Relaxed structures from a DFT study of C on Si's site near the interface of nitrided SiO2 on 4H-SiC(11-20)

They can include metastable forms and reference structures, such as a clean host or a free molecule. Learned potentials proposed many of the starting structures, and made any amorphous part.

A periodic cell (C69H4N12O60Si106, charge +1, net moment 1 μB), relaxed in r2SCAN:
251
Lattice="10.6618 0 0 0 10.0772 0 0.2082 1.0451 27.3764" pbc="T T T"
C 2.732 2.136 0.562
Si 0.956 2.88 0.629
Si 2.624 0.204 0.679
Si 7.993 0.4 0.727
Si 9.96 5.378 0.673
Si 6.179 7.816 0.719
C 6.253 9.692 0.721
Si 6.278 2.868 0.769
Si 4.58 5.291 0.793
Si 0.951 7.829 0.78
N 7.856 2.151 0.908
N 0.886 4.637 0.857
N 6.211 4.619 0.899
N 4.601 7.057 0.949
N 10.024 7.129 0.901
N 1.018 9.596 0.874
C 0.056 2.11 2.127
C 8.944 4.657 2.12
C 7.207 7.169 2.149
Si 0.059 0.231 2.155
Si 5.395 0.29 2.237
C 5.371 2.155 2.242
Si 3.599 2.708 2.187
Si 8.918 2.771 2.172
C 3.584 4.609 2.24
Si 1.829 5.25 2.209
Si 7.174 5.284 2.195
C 1.88 7.142 2.239
Si 8.984 7.784 2.175
C 8.945 9.689 2.152
Si 3.636 7.76 2.276
C 3.548 9.755 2.371
Si 8.082 0.242 3.734
C 3.092 0.333 3.718
C 2.787 1.871 3.724
C 8.075 2.143 3.748
Si 0.944 2.661 3.721
C 0.97 4.579 3.749
Si 9.836 5.243 3.725
C 9.829 7.153 3.748
Si 6.313 7.785 3.733
C 0.766 9.621 3.746
C 6.298 9.684 3.73
Si 6.288 2.776 3.762
C 6.297 4.659 3.758
Si 4.504 5.252 3.767
C 4.533 7.153 3.776
Si 0.957 7.766 3.76
C 3.536 9.77 5.056
Si 5.42 0.259 5.248
Si 3.607 7.814 5.243
Si 0.047 0.233 5.309
C 0.062 2.116 5.279
C 5.403 2.134 5.287
Si 3.616 2.714 5.291
Si 8.945 2.755 5.289
C 3.604 4.607 5.275
C 8.947 4.64 5.273
Si 1.834 5.25 5.287
Si 7.173 5.279 5.291
C 1.844 7.159 5.283
C 7.18 7.172 5.274
Si 8.954 7.785 5.288
C 8.931 9.676 5.279
Si 2.704 0.267 6.761
C 2.715 2.142 6.82
C 8.053 2.135 6.824
Si 0.94 2.762 6.824
Si 6.279 2.768 6.832
C 0.944 4.644 6.822
C 6.273 4.656 6.821
Si 4.492 5.278 6.815
Si 9.832 5.277 6.821
C 4.487 7.198 6.794
C 9.838 7.17 6.819
Si 0.952 7.788 6.823
Si 6.274 7.795 6.806
C 0.949 9.678 6.818
C 6.251 9.684 6.795
Si 8.044 10.32 6.818
C 5.381 2.141 8.349
C 1.838 7.173 8.348
C 7.165 7.178 8.336
C 3.603 9.694 8.301
C 8.937 9.686 8.348
Si 5.379 10.326 8.343
C 10.715 2.132 8.354
Si 3.607 2.767 8.369
Si 8.938 2.759 8.372
C 8.938 4.647 8.353
C 3.608 4.656 8.351
Si 1.83 5.279 8.363
Si 7.163 5.285 8.362
Si 3.608 7.804 8.35
Si 8.944 7.796 8.355
Si 10.718 10.317 8.372
C 2.713 2.139 9.903
C 8.043 2.137 9.905
Si 0.932 2.756 9.905
Si 6.267 2.767 9.893
C 0.938 4.644 9.892
C 6.272 4.656 9.892
Si 4.498 5.287 9.894
Si 9.822 5.276 9.901
C 4.506 7.185 9.886
C 9.836 7.172 9.882
Si 0.953 7.795 9.89
Si 6.283 7.804 9.881
C 0.945 9.685 9.911
C 6.273 9.692 9.866
Si 2.719 10.321 9.885
Si 8.053 10.321 9.898
C 10.704 2.131 11.435
C 5.382 2.151 11.417
C 8.923 4.643 11.441
C 3.618 4.66 11.426
Si 1.831 5.27 11.429
Si 7.15 5.289 11.437
C 1.847 7.177 11.407
C 7.175 7.186 11.406
Si 3.628 7.802 11.44
Si 8.963 7.801 11.424
C 3.609 9.699 11.429
C 8.939 9.693 11.433
Si 5.397 10.327 11.407
Si 8.92 2.748 11.464
Si 3.593 2.768 11.456
Si 10.717 10.311 11.475
C 6.292 9.695 12.943
C 2.667 2.148 13.032
C 8.019 2.128 13.036
Si 0.891 2.724 13.01
Si 6.251 2.774 12.98
C 0.93 4.627 12.972
C 6.264 4.664 13.01
Si 4.48 5.293 12.994
Si 9.842 5.285 12.959
C 4.55 7.176 13.002
C 9.886 7.173 12.951
Si 0.993 7.791 12.97
Si 6.317 7.8 12.971
Si 2.704 10.34 12.993
Si 8.069 10.301 13.009
C 0.95 9.679 13.069
N 2.013 7.107 14.23
N 10.575 2.006 14.319
N 5.223 2.143 14.252
N 3.49 4.628 14.305
N 7.321 7.14 14.266
N 9.011 9.581 14.341
Si 1.88 5.373 14.411
Si 8.934 7.819 14.435
Si 5.348 10.457 14.37
Si 8.991 2.768 14.539
Si 3.643 2.875 14.472
C 8.995 4.67 14.542
Si 7.237 5.381 14.466
Si 3.588 7.824 14.474
C 3.649 9.689 14.467
Si 10.6 10.331 14.566
H 3.134 10.047 15.369
O 6.35 10.109 15.576
O 0.915 5.155 15.725
O 9.643 7.112 15.741
H 8.409 2.268 15.802
O 6.45 4.93 15.801
Si 9.976 5.501 15.918
O 4.184 7.318 15.895
O 3.139 2.52 15.995
O 0.445 9.894 16.078
O 4.147 4.675 17.125
Si 5.729 5.045 17.228
Si 6.392 10.01 17.162
Si 3.33 3.312 17.42
O 9.528 5.052 17.405
Si 4.631 7.593 17.424
O 5.127 9.119 17.616
O 7.769 9.325 17.588
Si 0.529 9.968 17.718
O 6.413 1.409 17.767
O 5.832 6.562 17.762
O 0.373 1.44 18.121
O 1.896 3.563 18.091
O 6.403 3.994 18.246
O 1.958 9.448 18.274
O 3.411 7.334 18.449
O 4.219 2.493 18.51
O 10.078 9.132 18.565
Si 5.829 2.558 18.713
Si 0.928 2.651 19.017
Si 9.86 5.016 18.987
Si 8.524 9.271 19.01
O 0.421 6.04 19.309
Si 2.743 8.505 19.34
O 10.307 3.532 19.444
O 7.881 8.015 19.798
O 8.604 5.482 19.908
O 8.268 10.579 19.944
O 3.953 9.283 20.076
O 6.309 2.321 20.222
O 1.778 2.135 20.291
O 1.776 7.909 20.495
Si 0.652 6.785 20.732
Si 8.423 6.855 20.77
Si 7.21 1.197 20.963
O 9.891 7.391 21.235
Si 4.564 9.774 21.482
O 6.149 10.141 21.467
O 3.748 1.042 21.825
Si 2.348 1.824 21.753
O 1.039 5.711 21.89
O 7.459 6.613 22.039
O 8.059 1.956 22.124
O 1.199 0.957 22.517
O 2.645 3.163 22.625
O 9.687 4.116 22.647
O 4.299 8.604 22.573
Si 8.336 3.27 23.038
O 7.007 4.208 22.967
Si 0.184 5.162 23.153
Si 6.84 5.79 23.301
O 5.306 6.308 23.578
Si 4.959 7.89 23.856
O 10.179 6.372 23.97
O 6.425 8.523 24.048
Si 1.063 10.855 24.114
Si 2.32 3.412 24.186
O 1.212 4.565 24.244
O 10.181 10.693 24.498
O 8.62 2.773 24.567
O 1.997 9.644 24.601
O 7.691 5.985 24.681
O 1.662 2.092 24.853
O 7.576 10.519 25.019
O 3.613 3.77 25.08
Si 9.102 6.652 25.116
O 8.898 8.254 25.098
Si 8.916 1.321 25.195
O 4.074 8.247 25.189
Si 7.441 8.931 25.202
Si 2.917 9.182 25.837
Si 4.052 4.006 26.605
O 9.547 6.104 26.582
O 6.878 8.416 26.628
O 9.154 1.302 26.796
O 5.602 3.486 26.827
H 0.418 3.609 26.777
O 1.923 8.357 26.82
O 3.461 10.46 26.776
O 4.106 5.631 26.862
H 5.934 11.083 27.2

A periodic cell (C69H4N12O60Si106, charge +2), relaxed in r2SCAN:
251
Lattice="10.6618 0 0 0 10.0772 0 0.2082 1.0451 27.3764" pbc="T T T"
C 2.708 2.13 0.565
Si 0.937 2.882 0.621
Si 2.614 0.18 0.657
Si 7.993 0.405 0.745
Si 9.937 5.395 0.663
Si 6.169 7.827 0.718
C 6.247 9.701 0.744
Si 6.248 2.864 0.777
Si 4.558 5.297 0.788
Si 0.927 7.842 0.765
N 7.829 2.159 0.925
N 0.86 4.644 0.861
N 6.185 4.617 0.913
N 4.594 7.054 0.947
N 10.002 7.14 0.9
N 0.99 9.603 0.857
C 0.027 2.132 2.128
C 8.929 4.678 2.126
Si 0.106 0.25 2.18
Si 5.327 0.277 2.249
Si 3.557 2.695 2.203
Si 8.9 2.787 2.17
C 3.561 4.609 2.246
Si 1.81 5.271 2.196
Si 7.157 5.3 2.192
C 1.863 7.149 2.228
C 7.198 7.183 2.157
Si 3.617 7.78 2.25
Si 8.98 7.808 2.176
C 8.976 9.708 2.179
C 5.336 2.154 2.259
C 3.515 9.732 2.317
C 2.701 0.226 3.735
Si 8.072 0.254 3.733
C 2.686 1.914 3.731
Si 0.922 2.703 3.707
Si 9.831 5.289 3.712
C 9.854 7.206 3.747
Si 6.295 7.802 3.73
C 6.287 9.693 3.733
C 1.125 9.755 3.745
C 8.056 2.157 3.753
Si 6.264 2.779 3.757
C 0.944 4.609 3.751
C 6.28 4.667 3.762
Si 4.482 5.268 3.758
C 4.513 7.167 3.775
Si 0.993 7.828 3.752
C 3.508 9.752 5.097
Si 5.356 0.252 5.232
Si 0.106 0.25 5.272
C 0.048 2.135 5.281
C 5.377 2.138 5.286
Si 3.584 2.704 5.252
Si 8.935 2.77 5.277
C 3.591 4.608 5.277
C 8.944 4.658 5.269
Si 1.824 5.266 5.273
Si 7.165 5.294 5.279
C 1.838 7.161 5.286
C 7.183 7.184 5.269
Si 3.595 7.83 5.256
Si 8.961 7.808 5.279
C 8.975 9.694 5.26
C 2.71 2.133 6.822
C 8.048 2.141 6.822
Si 0.936 2.766 6.81
Si 6.266 2.768 6.811
C 0.942 4.647 6.824
C 6.273 4.656 6.818
Si 4.486 5.279 6.801
Si 9.829 5.286 6.809
C 4.492 7.192 6.799
C 9.838 7.175 6.817
Si 0.952 7.795 6.821
Si 6.277 7.806 6.8
C 0.945 9.682 6.824
C 6.255 9.691 6.78
Si 2.706 10.327 6.77
Si 8.056 10.326 6.799
C 5.386 2.139 8.348
C 1.844 7.171 8.348
C 7.17 7.178 8.334
C 3.613 9.689 8.314
C 8.94 9.686 8.343
Si 5.391 10.325 8.336
C 10.717 2.132 8.357
Si 3.607 2.764 8.354
Si 8.936 2.763 8.359
C 8.943 4.648 8.352
C 3.614 4.652 8.351
Si 1.833 5.28 8.355
Si 7.163 5.287 8.35
Si 3.62 7.803 8.354
Si 8.949 7.8 8.353
Si 10.72 10.32 8.371
C 2.724 2.135 9.904
C 8.053 2.135 9.905
Si 0.94 2.756 9.899
Si 6.272 2.767 9.884
C 0.95 4.642 9.892
C 6.284 4.652 9.889
Si 4.504 5.283 9.89
Si 9.829 5.275 9.896
C 4.515 7.179 9.891
C 9.846 7.169 9.88
Si 0.964 7.795 9.895
Si 6.296 7.802 9.882
C 0.953 9.683 9.911
C 6.283 9.688 9.864
Si 2.732 10.319 9.894
Si 8.062 10.322 9.899
C 5.397 2.146 11.415
C 10.721 2.127 11.438
C 8.94 4.639 11.441
C 3.633 4.656 11.426
Si 1.843 5.266 11.431
Si 7.16 5.284 11.437
C 1.86 7.171 11.409
C 7.188 7.179 11.406
Si 8.978 7.797 11.43
C 3.621 9.694 11.437
C 8.954 9.687 11.43
Si 5.412 10.325 11.412
Si 8.932 2.747 11.461
Si 3.604 2.765 11.455
Si 3.645 7.799 11.451
Si 10.733 10.31 11.484
C 6.308 9.688 12.942
C 2.688 2.145 13.033
C 8.039 2.123 13.035
Si 0.909 2.721 13.015
Si 6.265 2.77 12.98
C 0.949 4.624 12.975
C 6.283 4.658 13.009
Si 4.495 5.289 12.999
Si 9.855 5.279 12.965
C 4.565 7.171 13.008
C 9.903 7.168 12.951
Si 1.012 7.789 12.982
Si 6.335 7.796 12.978
Si 2.724 10.339 13.007
Si 8.084 10.3 13.017
C 0.965 9.675 13.071
N 5.243 2.137 14.249
N 2.033 7.103 14.231
N 10.594 2.002 14.32
N 3.507 4.623 14.303
N 7.341 7.133 14.266
N 9.033 9.573 14.334
Si 1.898 5.369 14.422
Si 8.95 7.811 14.449
Si 5.37 10.453 14.382
Si 9.01 2.764 14.544
Si 3.662 2.871 14.483
C 9.014 4.665 14.546
Si 7.252 5.372 14.475
Si 3.608 7.821 14.491
C 3.668 9.686 14.476
Si 10.623 10.33 14.585
H 3.164 10.043 15.386
O 6.381 10.095 15.571
O 0.932 5.151 15.727
O 9.665 7.105 15.744
H 8.425 2.249 15.799
O 6.459 4.921 15.801
Si 9.993 5.493 15.935
O 4.2 7.311 15.903
O 3.155 2.514 15.996
O 0.458 9.883 16.083
O 4.159 4.668 17.118
Si 5.742 5.037 17.237
Si 6.414 10.008 17.166
Si 3.341 3.308 17.43
O 9.537 5.043 17.411
Si 4.649 7.589 17.439
O 5.145 9.117 17.607
O 7.792 9.328 17.587
O 6.421 1.415 17.745
Si 0.543 9.959 17.733
O 5.852 6.556 17.758
O 0.388 1.435 18.112
O 1.902 3.557 18.085
O 6.417 3.987 18.247
O 1.973 9.431 18.266
O 4.232 2.488 18.511
O 3.43 7.327 18.457
O 10.089 9.124 18.571
Si 5.843 2.55 18.716
Si 0.939 2.643 19.019
Si 9.866 5.007 19.002
Si 8.535 9.261 19.02
O 0.426 6.032 19.313
Si 2.753 8.498 19.348
O 10.314 3.52 19.442
O 7.882 8 19.786
O 8.607 5.471 19.912
O 8.273 10.566 19.953
O 3.96 9.288 20.071
O 6.321 2.305 20.219
O 1.795 2.125 20.283
O 1.781 7.902 20.496
Si 0.654 6.781 20.738
Si 8.422 6.848 20.773
Si 7.215 1.184 20.975
O 9.891 7.39 21.23
Si 4.563 9.77 21.488
O 6.149 10.134 21.473
O 3.742 1.032 21.838
Si 2.344 1.817 21.757
O 1.034 5.705 21.896
O 7.455 6.613 22.037
O 8.061 1.947 22.132
O 1.179 0.96 22.506
O 2.636 3.16 22.624
O 9.681 4.111 22.649
O 4.292 8.589 22.563
Si 8.329 3.267 23.041
O 7 4.204 22.954
Si 0.178 5.155 23.158
Si 6.83 5.783 23.294
O 5.296 6.299 23.571
Si 4.942 7.878 23.852
O 10.173 6.368 23.972
O 6.401 8.523 24.061
Si 1.04 10.85 24.103
Si 2.309 3.401 24.186
O 1.202 4.556 24.251
O 10.158 10.701 24.497
O 8.599 2.78 24.577
O 1.958 9.622 24.578
O 7.678 5.979 24.676
O 1.653 2.078 24.848
O 7.559 10.521 25.033
O 3.598 3.762 25.085
Si 9.087 6.652 25.106
O 8.882 8.253 25.088
Si 8.897 1.327 25.203
O 4.041 8.225 25.176
Si 7.427 8.932 25.203
Si 2.886 9.171 25.81
Si 4.027 4.001 26.609
O 9.523 6.109 26.581
O 6.88 8.415 26.638
O 3.432 10.457 26.732
O 9.139 1.317 26.806
O 5.579 3.485 26.838
H 0.393 3.619 26.771
O 1.899 8.355 26.813
O 4.08 5.628 26.869
H 5.947 11.093 27.21

A periodic cell (C69H4N12O60Si106, charge +2), relaxed in r2SCAN:
251
Lattice="10.6618 0 0 0 10.0772 0 0.2082 1.0451 27.3764" pbc="T T T"
Si 2.645 0.176 0.649
C 2.746 2.119 0.569
Si 0.975 2.876 0.633
Si 8.02 0.398 0.741
Si 9.969 5.376 0.668
Si 6.198 7.817 0.715
C 6.276 9.691 0.74
Si 6.285 2.857 0.78
Si 4.593 5.282 0.792
Si 0.956 7.821 0.765
N 7.867 2.149 0.925
N 0.896 4.633 0.86
N 6.223 4.609 0.909
N 4.624 7.045 0.948
N 10.032 7.126 0.901
N 1.026 9.589 0.87
C 0.062 2.122 2.134
C 8.959 4.668 2.13
Si 0.122 0.246 2.174
Si 5.353 0.275 2.239
Si 3.592 2.69 2.213
Si 8.929 2.778 2.176
C 3.592 4.605 2.244
Si 1.839 5.254 2.206
Si 7.186 5.288 2.195
C 1.894 7.139 2.229
C 7.226 7.173 2.155
Si 3.643 7.769 2.244
Si 9.007 7.795 2.174
C 9.001 9.696 2.178
C 5.37 2.149 2.255
C 3.539 9.724 2.327
C 2.713 0.222 3.702
Si 8.091 0.251 3.726
C 2.706 1.909 3.724
Si 0.947 2.701 3.723
Si 9.854 5.278 3.722
C 9.877 7.199 3.749
Si 1.015 7.817 3.746
Si 6.317 7.796 3.722
C 1.155 9.746 3.748
C 6.308 9.687 3.733
C 8.081 2.151 3.753
Si 6.287 2.776 3.761
C 0.968 4.607 3.752
C 6.304 4.664 3.762
Si 4.505 5.26 3.762
C 4.535 7.163 3.777
C 3.527 9.747 5.107
Si 5.368 0.25 5.221
Si 3.61 7.827 5.248
Si 0.117 0.252 5.261
C 0.058 2.134 5.281
C 5.392 2.135 5.281
Si 3.599 2.702 5.261
Si 8.946 2.77 5.288
C 3.606 4.606 5.277
C 8.956 4.657 5.271
Si 1.836 5.261 5.283
Si 7.177 5.291 5.287
C 1.854 7.159 5.291
C 7.196 7.183 5.272
Si 8.974 7.804 5.272
C 8.988 9.691 5.26
C 2.711 2.135 6.817
C 8.049 2.143 6.821
Si 0.937 2.768 6.821
Si 6.268 2.771 6.819
C 0.945 4.65 6.824
C 6.275 4.659 6.819
Si 4.489 5.28 6.81
Si 9.83 5.288 6.819
C 4.497 7.192 6.803
C 9.841 7.177 6.821
Si 0.956 7.797 6.813
Si 6.282 7.808 6.791
C 0.949 9.683 6.828
C 6.26 9.694 6.781
Si 2.709 10.329 6.755
Si 8.06 10.328 6.79
C 5.376 2.145 8.345
C 7.164 7.184 8.338
Si 3.613 7.809 8.344
Si 8.944 7.807 8.346
C 3.605 9.696 8.317
C 8.932 9.694 8.346
Si 5.385 10.331 8.326
C 10.707 2.139 8.355
Si 3.598 2.77 8.362
Si 8.926 2.768 8.369
C 3.604 4.657 8.351
C 8.934 4.654 8.355
Si 1.823 5.288 8.364
Si 7.154 5.294 8.359
C 1.837 7.178 8.353
Si 10.712 10.325 8.361
C 2.704 2.144 9.902
C 8.035 2.145 9.906
Si 0.919 2.765 9.908
Si 6.253 2.775 9.892
C 0.929 4.651 9.893
C 6.266 4.662 9.891
Si 4.486 5.295 9.898
Si 9.809 5.286 9.906
C 4.501 7.188 9.893
C 9.829 7.179 9.885
Si 0.95 7.805 9.888
Si 6.281 7.814 9.876
C 0.937 9.693 9.914
C 6.266 9.7 9.866
Si 2.717 10.328 9.885
Si 8.049 10.329 9.892
C 10.693 2.14 11.439
C 5.369 2.158 11.415
C 3.604 4.666 11.427
C 8.914 4.651 11.445
Si 1.815 5.281 11.439
Si 7.135 5.3 11.444
C 1.835 7.185 11.411
C 7.165 7.193 11.408
Si 3.621 7.811 11.444
Si 8.957 7.812 11.426
C 3.597 9.707 11.438
C 8.929 9.702 11.433
Si 5.391 10.335 11.408
Si 3.577 2.776 11.463
Si 8.904 2.758 11.47
Si 10.711 10.321 11.478
C 6.28 9.704 12.944
C 8.007 2.137 13.04
C 2.654 2.157 13.035
Si 0.874 2.734 13.023
Si 6.235 2.784 12.986
C 0.918 4.636 12.977
C 6.251 4.673 13.011
Si 4.465 5.305 13.004
Si 9.823 5.297 12.973
C 4.537 7.185 13.006
C 9.873 7.182 12.955
Si 0.983 7.803 12.978
Si 6.307 7.81 12.977
Si 2.696 10.349 13.003
Si 8.06 10.31 13.016
C 0.937 9.69 13.075
N 2 7.118 14.234
N 10.557 2.016 14.323
N 5.207 2.152 14.25
N 3.47 4.635 14.304
N 7.309 7.148 14.268
N 9.002 9.589 14.341
Si 1.862 5.388 14.426
Si 8.921 7.829 14.449
Si 5.34 10.464 14.382
Si 3.629 2.883 14.49
C 8.98 4.681 14.55
Si 7.221 5.39 14.479
Si 3.577 7.833 14.487
C 3.638 9.699 14.476
Si 8.974 2.779 14.554
Si 10.591 10.34 14.584
H 3.129 10.055 15.383
O 6.352 10.123 15.576
O 0.897 5.163 15.73
O 9.631 7.12 15.747
H 8.388 2.274 15.811
O 6.427 4.927 15.799
Si 9.959 5.509 15.939
O 4.178 7.314 15.892
O 3.127 2.525 16.003
O 0.441 9.898 16.081
O 4.137 4.676 17.121
Si 5.719 5.045 17.239
Si 6.387 10.014 17.169
Si 3.321 3.317 17.438
O 9.51 5.053 17.415
Si 4.624 7.594 17.428
O 5.114 9.123 17.595
O 7.76 9.321 17.59
Si 0.527 9.967 17.731
O 6.402 1.413 17.766
O 5.829 6.566 17.756
O 0.374 1.441 18.118
O 1.883 3.569 18.093
O 6.398 3.994 18.247
O 1.956 9.441 18.272
O 3.402 7.328 18.442
O 4.215 2.498 18.518
O 10.07 9.129 18.559
Si 5.826 2.559 18.725
Si 0.921 2.651 19.025
Si 9.849 5.013 19.003
Si 8.518 9.267 19.016
O 0.414 6.034 19.312
Si 2.74 8.498 19.344
O 10.293 3.525 19.443
O 7.878 8.01 19.8
O 8.594 5.479 19.918
O 8.264 10.58 19.94
O 3.958 9.271 20.066
O 6.312 2.321 20.228
O 1.782 2.139 20.288
O 1.773 7.902 20.495
Si 0.65 6.778 20.738
Si 8.42 6.855 20.781
Si 7.21 1.192 20.97
O 9.891 7.389 21.236
Si 4.565 9.762 21.478
O 6.148 10.134 21.46
O 3.742 1.025 21.818
Si 2.348 1.818 21.753
O 1.039 5.699 21.89
O 7.46 6.614 22.049
O 8.062 1.943 22.131
O 1.189 0.959 22.506
O 2.656 3.152 22.628
O 9.698 4.096 22.65
O 4.306 8.586 22.562
Si 8.342 3.259 23.043
O 7.017 4.2 22.963
Si 0.192 5.145 23.157
Si 6.844 5.778 23.305
O 5.31 6.294 23.579
Si 4.963 7.875 23.848
O 10.184 6.354 23.972
O 6.422 8.519 24.053
Si 1.057 10.845 24.102
Si 2.329 3.395 24.189
O 1.222 4.551 24.248
O 10.177 10.687 24.497
O 8.619 2.768 24.576
O 1.982 9.62 24.574
O 7.692 5.973 24.688
O 1.668 2.073 24.85
O 7.58 10.512 25.036
O 3.619 3.749 25.09
Si 9.106 6.642 25.112
O 8.904 8.243 25.09
Si 8.919 1.315 25.202
O 4.066 8.223 25.174
Si 7.448 8.922 25.199
Si 2.91 9.166 25.804
Si 4.066 3.991 26.609
O 9.553 6.099 26.584
O 6.898 8.405 26.632
O 3.457 10.453 26.728
O 9.17 1.301 26.805
O 5.616 3.473 26.838
H 0.435 3.593 26.784
O 1.925 8.35 26.808
O 4.117 5.616 26.868
H 5.981 11.082 27.204
